Relaxed structures: amorphous P5Se70Te25

A learned potential made each cell by melting and quenching, and DFT then relaxed it at 0 K.

A cell of the glass, with its volume free (P4Se69Te25), relaxed in r2SCAN+rVV10:
98
Lattice="14.5922 0 0 0 14.5922 0 0 0 14.5922" pbc="T T T"
Se 13.574 1.245 0.096
Se 13.013 12.028 0.077
Te 8.39 3.201 0.728
Te 10.971 14.067 0.798
Se 4.1 1.522 0.876
Se 5.272 12.687 0.885
Se 7.753 0.721 1.167
Te 5.124 7.224 1.284
Se 3.243 13.993 1.342
Se 8.962 6.843 1.48
Se 0.276 9.685 1.509
Se 7.311 8.515 1.638
Se 9.074 12.431 1.627
Se 10.103 10.336 1.673
Se 14.381 4.98 2.018
Te 2.778 10.443 1.955
Se 1.428 3.304 2.186
Se 10.833 3.511 2.162
Te 14.577 1.21 2.481
Se 5.434 11.243 2.716
Se 6.555 3.853 2.885
Se 7.022 0.338 3.347
P 2.364 7.303 3.61
Se 12.493 13.19 3.613
Se 4.51 6.519 3.665
Se 13.259 4.957 4.103
Te 11.283 10.412 4.063
Se 2.486 9.494 4.282
Se 11.028 7.881 4.399
Te 9.183 14.093 4.513
Se 9.803 3.338 4.686
P 7.739 4.035 4.715
Se 1.428 12.648 4.684
Te 13.826 7.196 5.128
Te 2.235 0.554 5.178
P 13.868 12.68 5.243
Te 5.304 12.991 5.211
Se 7.624 6.147 5.353
Se 1.768 6.492 5.632
Te 6.35 9.162 5.579
Se 7.321 11.486 5.865
Se 13.362 10.763 6.186
Se 6.605 2.7 6.269
Te 4.625 4.401 6.4
Se 9.213 1.021 6.573
Se 13.559 14.519 6.611
Te 9.994 6.9 6.78
Se 2.746 2.905 6.87
Se 5.343 14.46 7.415
Se 1.104 0.141 7.498
Se 5.443 8.276 7.817
Se 3.112 8.567 7.982
Se 13.904 3.801 8.096
Se 11.747 8.494 8.085
Te 4.197 12.236 8.423
Te 8.109 14.013 8.426
Se 0.699 10.598 8.65
Se 10.54 3.817 8.651
Se 14.495 5.938 8.811
Se 4.974 5.079 9.062
Se 8.625 6.908 9.117
Te 8.093 4.459 9.223
Se 10.548 13.044 9.364
Se 12.629 7.081 9.725
Se 2.824 10.148 9.825
Te 9.439 10.745 9.751
Te 11.018 1.728 10.012
Se 4.537 3.071 10.055
Se 7.709 1.129 10.173
Te 13.692 2.525 10.333
Te 13.982 13.789 10.282
Se 13.832 11.182 10.379
Se 2.2 3.445 10.571
Se 7.224 11.669 10.613
Se 4.227 13.706 10.59
Te 6.064 8.473 11.336
Se 0.755 7.777 11.76
Se 2.745 12.714 12.099
P 3.511 6.1 12.337
Se 0.897 14.194 12.308
Te 9.447 8.304 12.437
Se 14.178 5.931 12.56
Se 5.766 6.359 12.723
Se 11.657 11.782 12.717
Se 2.035 2.859 12.773
Se 10.64 13.972 12.851
Se 7.343 11.719 13.015
Se 6.596 2.988 13.051
Te 5.3 0.898 13.213
Se 9.916 2.461 13.246
Se 2.583 8.002 13.253
Se 11.887 8.767 13.334
Te 5.178 10.349 13.26
Se 8.987 6.216 13.789
Se 0.23 10.534 13.94
Se 3.165 4.641 14.023
Se 12.773 6.869 14.259
Te 12.058 3.387 14.405

A cell of the glass, with its volume free (P6Se71Te25), relaxed in r2SCAN+rVV10:
102
Lattice="14.7874 0 0 0 14.7874 0 0 0 14.7874" pbc="T T T"
Se 12.353 10.093 0.017
Se 2.396 7.672 0.161
Se 7.122 12.037 0.302
Te 10.946 6.167 0.481
Te 11.126 1.783 0.698
Te 1.003 14.774 0.715
Se 6.368 7.334 0.78
P 3.58 9.38 0.906
Te 13.626 12.079 1.135
P 11.534 8.666 1.626
Se 5.639 5.308 1.687
Te 0.204 7.948 1.745
Se 11.62 13.492 1.769
Se 7.106 1.353 1.853
Se 9.545 9.766 1.915
Se 2.442 11.103 1.903
Se 3.302 14.737 1.878
Se 3.618 2.326 2.016
P 13.994 4.443 1.974
Se 5.272 8.986 2.308
Se 11.81 5.031 2.522
Te 8.267 14.16 2.854
Se 14.203 2.432 3.016
Se 0.601 5.864 3.111
Se 7.327 4.738 3.358
Se 12.714 8.843 3.43
Se 6.517 12.411 3.502
Te 8.502 8.329 3.721
P 6.761 2.601 3.781
Se 0.822 13.66 4.017
Se 4.479 2.586 4.15
Se 3.173 10.815 4.118
Se 12.066 14.24 4.116
Se 13.611 12.665 4.811
Se 9.893 11.744 5.02
Te 1.155 9.468 5.116
Se 14.451 3.019 5.278
Se 7.865 2.029 5.464
Se 12.357 6.13 5.604
Se 3.852 6.959 5.627
Se 2.189 5.165 5.842
Se 9.575 9.521 5.765
P 6.495 12.508 5.779
Se 1.677 0.049 5.861
Te 12.198 3.694 6.327
Se 5.662 10.693 6.457
Se 8.61 12.983 6.534
Se 5.449 14.384 6.583
Se 14.009 7.023 7.017
Te 7.184 7.426 7.083
Te 12.323 10.412 7.18
Se 12.195 0.443 7.348
Te 3.237 13.366 7.322
Se 1.83 9.606 7.508
Te 6.496 4.736 7.645
Se 3.747 8.018 7.637
Se 3.365 2.101 7.701
Se 2.281 4.264 7.954
Te 14.145 1.496 8.415
Se 12.649 8.27 8.481
Se 13.879 11.897 8.574
Se 9.093 7.554 8.739
Te 9.371 3.546 8.947
Se 4.758 1.842 9.603
Se 7.1 13.681 9.646
Se 9.244 10.694 9.707
Te 12.1 13.347 9.679
Se 7.207 4.738 10.064
Se 14.263 3.738 10.259
Se 5.905 9.083 10.348
Te 4.795 12.74 10.32
P 8.048 8.877 10.363
Se 2.835 9.292 10.533
Se 14.246 0.132 10.595
Te 11.412 5.954 10.618
Se 10.613 2.167 10.657
Se 2.576 5.91 10.725
Se 1.961 11.477 10.73
Se 3.773 0.279 11.037
Se 1.088 2.249 11.03
Se 8.515 12.47 11.088
Te 0.116 8.61 11.409
Te 4.985 6.372 11.811
Se 12.214 12.116 12.018
Se 7.09 1.94 12.093
Te 12.192 3.698 12.121
Se 0.893 6.325 12.29
Te 12.224 8.038 12.257
Se 8.97 8.379 12.352
Te 7.872 6.073 13.06
Te 0.845 11.296 13.09
Se 4.378 4.203 13.189
Se 1.621 13.893 13.227
Te 11.011 13.95 13.21
Se 7.765 0.132 13.344
Se 6.536 10.135 13.719
Se 4.216 10.339 13.714
Se 12.874 0.891 13.847
Se 6.493 3.5 13.87
Se 10.064 3.692 14.125
Se 5.824 13.709 14.182
Se 14.417 4.183 14.717

A cell of the glass, with its volume free (P4Se69Te25), relaxed in r2SCAN+rVV10:
98
Lattice="14.6587 0 0 0 14.6587 0 0 0 14.6587" pbc="T T T"
Se 1.416 2.533 0.391
Te 13.858 1.289 0.79
Se 8.938 6.936 0.942
Te 0.218 9.889 0.974
Se 4.861 13.586 0.997
Te 11.074 8.326 1.113
Te 2.444 11.75 1.222
Te 5.488 9.172 1.3
Se 7.288 1.509 1.352
Te 0.69 6.585 1.411
Te 7.247 12.44 1.812
Se 10.098 2.338 1.935
Te 10.466 14.491 1.852
Se 1.686 4.148 2.052
Se 6.791 4.633 2.069
Se 4.231 7.17 2.374
Se 13.112 12.658 2.767
Se 12.13 3.314 2.904
Se 4.215 2.145 2.996
P 6.442 2.615 2.976
Se 12.058 7.139 3.126
Se 9.727 11.198 3.105
Se 4.376 14.454 3.146
Se 13.976 10.478 3.269
Se 6.106 6.358 3.539
Te 0.3 14.187 3.603
Se 4.937 11.296 4.147
Se 10.769 4.382 4.519
Se 9.802 14.595 4.575
Te 1.465 8.017 4.668
P 9.703 12.443 4.857
Se 7.4 2.695 4.971
Se 11.46 8.417 4.995
Se 13.497 0.942 5.176
Te 0.928 3.657 5.196
Se 6.798 10.301 5.218
Te 2.799 5.694 5.273
Se 9.152 8.004 5.401
Se 3.177 11.068 5.668
Se 2.557 0.143 6.161
Se 11.441 11.66 6.195
Te 6.215 0.61 6.33
Se 7.905 12.033 6.292
Te 11.3 3.4 6.805
Se 0.268 8.613 6.894
Te 0.038 11.192 7.017
P 3.263 12.95 7.035
Te 12.833 5.748 7.142
Te 4.293 2.493 7.339
Te 13.814 14.449 7.431
Te 9.071 6.724 7.58
Se 1.167 3.151 7.709
Se 11.485 13.441 7.76
Se 6.083 4.225 7.974
Se 7.988 1.142 8.116
Se 5.134 13.229 8.117
Se 5.054 7.649 8.258
Se 1.912 12.041 8.606
Te 11.749 9.573 8.79
Se 5.183 9.903 8.876
Te 14.59 5.032 9.039
Se 2.896 7.018 9.021
Se 9.439 8.699 9.207
Se 10.914 4.413 9.765
Te 8.415 13.696 9.796
Se 6.723 3.558 10.176
Se 13.312 8.347 10.544
Se 11.77 0.822 10.568
Te 9.696 2.39 10.699
Te 3.191 5.109 10.699
Se 6.548 9.978 10.786
Se 4.119 1.723 10.866
Se 1.987 0.606 11.201
Se 13.809 12.132 11.25
Se 6.327 5.544 11.424
Se 9.89 11.694 11.381
Se 0.652 10.385 11.535
Se 6.478 13.667 11.461
Se 13.378 2.154 11.63
Se 12.263 5.156 11.619
Se 8.524 6.324 11.891
Se 2.825 11.624 11.892
Se 11.813 7.412 12.083
Se 5.06 8.593 12.07
Se 2.258 13.714 12.884
Se 6.936 0.721 12.98
Se 4.853 2.01 13.047
Se 3.195 6.042 13.072
Te 0.643 6.337 13.385
P 9.922 12.512 13.385
Se 13.392 12.892 13.425
Se 10.115 14.655 13.654
Se 12.514 2.665 13.757
Se 6.545 8.071 13.841
Se 9.264 5.327 13.901
Se 3.758 10.408 14.132
Se 8.111 11.414 14.306
Se 11.746 11.491 14.345

A cell of the glass, with its volume free (P6Se71Te25), relaxed in r2SCAN+rVV10:
102
Lattice="14.7292 0 0 0 14.7292 0 0 0 14.7292" pbc="T T T"
Te 5.575 6.179 0.022
Se 3.274 3.13 0.056
Se 1.945 7.009 0.521
Te 1.942 0.229 0.585
Te 10.137 10.777 0.675
Se 13.609 3.626 1.021
Se 4.42 8.724 0.972
Se 8.142 8.917 1.033
P 6.194 9.976 1.021
Se 1.2 12.576 1.148
Se 11.514 4.581 1.498
Se 12.071 9.387 1.556
Se 8.381 2.468 1.695
Se 4.247 0.116 1.769
Se 0.709 8.399 1.937
Se 6.112 5.796 2.543
Se 6.072 11.729 2.461
Se 11.565 0.612 2.659
Se 13.995 6.689 2.655
P 9.65 1.327 3.163
Se 1.615 2.913 3.277
Se 4.908 4.005 3.37
Se 12.631 12.351 3.648
Te 0.37 13.059 3.622
Se 8.173 14.411 3.728
Se 12.56 10.003 3.838
Se 3.751 13.854 3.861
Te 13.98 2.728 4.053
Se 9.075 8.134 4.077
Se 3.452 8.242 4.421
Te 2.671 4.992 4.458
Se 2.856 10.494 4.626
Te 6.379 10.623 4.713
Se 9.62 2.879 4.766
Se 8.911 10.436 4.822
Se 0.043 6.436 4.863
Te 11.986 6.256 5.308
Se 3.384 0.645 5.613
Te 9.436 13.508 5.734
Te 7.12 5.199 6.131
Se 9.536 7.114 6.105
Te 6.013 0.981 6.191
Se 4.616 7.537 6.306
Te 0.916 9.737 6.448
Se 14.311 2.06 6.621
Te 0.537 13.924 6.762
Te 9.057 1.515 7.012
Se 12.722 13.42 6.965
Se 4.874 4.505 7.241
Se 1.409 3.234 7.647
Se 12.634 5.316 7.585
Se 8.718 4.178 7.769
Se 1.308 11.709 7.98
Se 14.521 6.663 8.137
Se 5.427 2.425 8.19
Se 6.836 12.498 8.208
Se 13.781 8.845 8.391
Se 7.351 8.965 8.646
Te 3.108 8.404 8.662
Se 11.772 14.673 8.723
Se 4.602 12.383 8.932
Se 9.902 11.335 9.085
Se 10.291 7.139 9.367
Se 0.722 3.919 9.743
P 7.737 10.987 9.722
Se 1.925 14.726 9.716
Se 8.319 0.846 9.853
Se 10.735 3.362 9.893
Se 3.568 6.418 10.21
P 8.34 7.822 10.345
Se 1.501 9.625 10.51
Te 4.301 14.478 10.477
Se 7.15 5.918 10.61
Se 10.983 5.529 10.934
Se 12.156 13.936 10.904
P 8.84 2.734 11.032
Se 4.318 3.284 11.226
Se 12.843 10.12 11.506
Se 5.334 7.076 11.602
Se 3.497 10.27 11.564
Te 10.551 11.948 11.564
Te 1.455 2.221 11.8
Se 0.658 12.957 11.855
Te 8.148 13.678 11.857
Se 8.559 8.914 12.134
Te 13.382 2.191 12.151
Te 14.229 6.467 12.194
Se 10.19 2.124 12.818
Te 2.897 12.428 12.902
Se 1.384 7.894 13.122
P 4.976 2.739 13.211
Se 5.368 0.614 13.328
Te 11.95 7.616 13.334
Se 1.637 4.232 13.523
Te 13.864 11.343 13.474
Se 5.965 11.066 13.805
Se 6.735 3.954 13.874
Se 12.028 12.982 14.055
Se 10.781 5.443 14.188
Se 7.763 12.527 14.254
Te 8.675 0.859 14.402
Se 13.221 1.535 14.605

A cell of the glass, with its volume free (P4Se69Te25), relaxed in r2SCAN+rVV10:
98
Lattice="14.58 0 0 0 14.58 0 0 0 14.58" pbc="T T T"
Se 11.315 0.191 0.264
Se 13.749 3.485 0.263
Se 13.75 6.397 0.785
Se 7.251 1.212 0.86
Se 6.353 11.34 0.967
Te 3.467 3.787 1.182
Te 4.018 11.967 1.547
Se 9.276 12.549 1.537
Se 0.98 7.552 1.742
Se 0.233 9.765 1.858
Te 0.517 0.43 1.989
Se 8.863 6.218 2.008
Se 10.54 3.302 2.252
Se 11.29 0.943 2.447
Se 3.927 1.599 2.459
P 6.159 1.566 2.828
Se 5.724 6.615 2.848
Se 7.061 9.777 2.751
Te 11.479 12.167 2.833
Te 0.075 3.1 2.891
Se 10.419 7.813 2.913
Se 3.534 5.661 2.97
P 5.057 8.804 3.109
Se 12.254 6.579 3.499
Se 6.615 3.487 3.786
Se 6.489 14.299 3.845
P 1.392 12.385 4.028
Se 12.893 2.91 4.629
Se 10.447 10.653 4.601
Se 1.384 14.568 4.561
Se 13.897 11.977 4.987
Te 8.858 2.832 5.183
Se 14.007 9.619 5.303
Se 5.034 8.989 5.392
Se 2.939 3.21 5.48
Se 2.732 9.486 5.604
Se 2.785 11.858 5.734
Te 8.137 7.301 5.838
Te 11.684 5.577 5.859
Se 9.262 12.035 6.094
Se 11.681 0.21 6.305
Te 3.171 5.651 6.315
Te 0.197 5.997 6.342
Te 7.553 0.893 6.808
Se 10.469 7.659 6.825
Se 1.587 2.395 7.226
Se 10.424 1.948 7.276
Se 13.063 9.542 7.422
Se 5.602 12.115 7.413
Se 10.99 12.856 7.455
Se 6.84 6.029 7.592
Te 4.888 14.564 7.615
Se 14.458 13.723 8.135
Te 14.399 4.941 8.794
Se 6.878 2.426 8.861
Se 3.259 2.551 8.867
Se 4.366 8.285 8.859
Se 1.619 12.288 8.895
Te 3.716 5.15 8.999
Te 0.6 9.094 8.996
Se 8.453 4.033 9.236
Se 7.049 11.682 9.183
Se 0.208 0.921 9.681
Te 6.722 7.781 9.878
Te 12.45 1.935 10.125
Se 13.877 7.183 10.052
Se 11.901 10.607 10.212
Se 3.154 9.476 10.449
Se 9.522 14.072 10.385
Se 9.811 9.835 10.736
Se 9.954 7.416 10.809
Se 3.231 14.033 11.057
Se 9.679 2.932 11.21
Se 11.678 14.296 11.201
Te 5.493 11.55 11.385
Se 6.325 5.597 11.477
Te 1.266 12.26 11.492
Se 8.414 1.052 11.806
Se 2.484 3.98 11.88
Se 13.036 4.838 12.23
Se 6.46 9.264 12.151
Se 12.875 11.378 12.335
Se 6.672 13.074 12.945
Se 4.062 0.52 12.964
Se 14.234 6.704 12.981
Se 2.85 5.941 13.08
Te 10.468 6.408 13.108
Se 2.293 2.085 13.372
Se 5.257 6.176 13.425
Te 9.453 11.253 13.853
Te 13.658 1.057 13.984
Te 11.768 9.827 14.036
Se 7.452 3.334 14.436
Te 10.056 3.41 14.376
Se 3.259 10.153 14.445
P 1.022 10.366 14.363
Se 0.535 12.551 14.435
Te 8.194 7.452 14.491

A cell of the glass, with its volume free (P6Se71Te25), relaxed in r2SCAN+rVV10:
102
Lattice="14.8693 0 0 0 14.8693 0 0 0 14.8693" pbc="T T T"
Se 2.226 5.792 0.03
Se 3.192 3.662 0.232
Te 10.271 9.902 0.325
Se 3.922 14.25 0.33
Se 8.68 13.598 0.365
Te 0.278 13.4 0.69
Se 11.98 11.734 0.809
P 10.882 13.78 0.875
Te 11.311 2.441 1.126
Se 5.773 7.051 1.176
Se 5.052 9.334 1.22
Se 13.178 6.663 1.399
Se 14.427 8.664 1.637
Se 6.171 1.726 1.77
Se 14.561 0.625 2.049
Te 3.966 12.619 2.246
Te 14.65 4.843 2.389
Se 1.382 11.885 2.371
Te 6.469 4.101 2.541
Se 1.765 1.676 2.55
Se 9.949 8.683 2.559
Te 7.622 12.95 2.601
Se 11.198 14.63 2.835
Se 10.993 4.201 3.112
Se 4.161 4.67 3.419
Se 8.061 9.715 3.505
Se 7.002 0.397 3.622
Se 11.908 10.7 3.926
Se 14.743 8.775 3.957
Se 1.918 7.618 4.165
Te 3.599 9.531 4.242
P 2.008 0.158 4.261
Se 13.047 4.073 4.263
Te 13.313 12.789 4.686
Te 9.114 2.421 5.02
Se 6.121 7.465 5.088
Se 5.938 11.461 5.185
Se 0.003 0.779 5.409
Se 3.639 1.164 5.484
Se 1.358 3.992 5.587
Se 8.285 6.653 5.76
Te 4.606 5.568 5.854
Se 11.215 9.616 5.882
Te 8.791 10.592 5.93
Se 11.293 13.671 6.156
Se 10.343 4.333 6.331
Se 5.849 13.454 6.359
Se 7.102 2.297 6.604
Se 3.117 10.091 6.846
Se 1.959 12.555 6.763
P 2.445 2.451 6.913
Se 11.869 0.85 7.064
Te 14.556 11.788 7.077
Se 0.915 5.607 7.226
Se 1.322 8.933 7.467
Se 0.836 1.009 7.58
Te 8.443 7.759 8.038
Se 7.564 0.521 8.094
Se 3.636 3.048 8.544
Se 4.993 12.807 8.548
Se 10.236 3.794 8.563
Se 5.002 6.975 8.643
Se 9.733 11.292 8.722
Te 14.283 4.352 8.917
Se 5.999 10.794 8.957
Te 12.061 5.957 9.109
Se 12.818 0.214 9.175
Se 7.08 5.964 9.287
Se 14.185 7.616 9.597
Se 13.267 9.743 9.844
P 7.97 11.421 9.981
Te 7.678 2.181 10.082
Te 10.577 14.144 10.206
Te 3.373 6.035 10.412
Te 2.122 14.547 10.712
P 10.171 9.188 10.987
Se 7.845 13.235 11.135
Te 2.363 8.448 11.19
Se 7.954 9.613 11.4
Se 5.847 1.005 11.573
Te 13.663 2.201 11.734
Te 9.8 1.301 11.842
Se 3.132 12.5 11.814
Se 4.356 2.756 11.854
P 13.086 9.841 12.133
Te 14.57 14.509 12.075
Se 7.956 4.523 12.217
Se 11.105 10.953 12.237
Se 10.298 7.466 12.542
Se 7.24 6.9 12.551
Se 4.191 9.521 12.593
Te 0.762 5.602 12.813
Se 12.693 7.758 12.887
Se 14.762 10.698 13.087
Se 4.856 13.219 13.289
Se 14.322 3.588 13.805
Se 5.136 3.854 13.831
Se 11.742 0.096 14.093
Se 11.135 4.194 14.122
Se 8.743 3.815 14.245
Se 3.169 9.445 14.741
Se 7.749 7.258 14.783
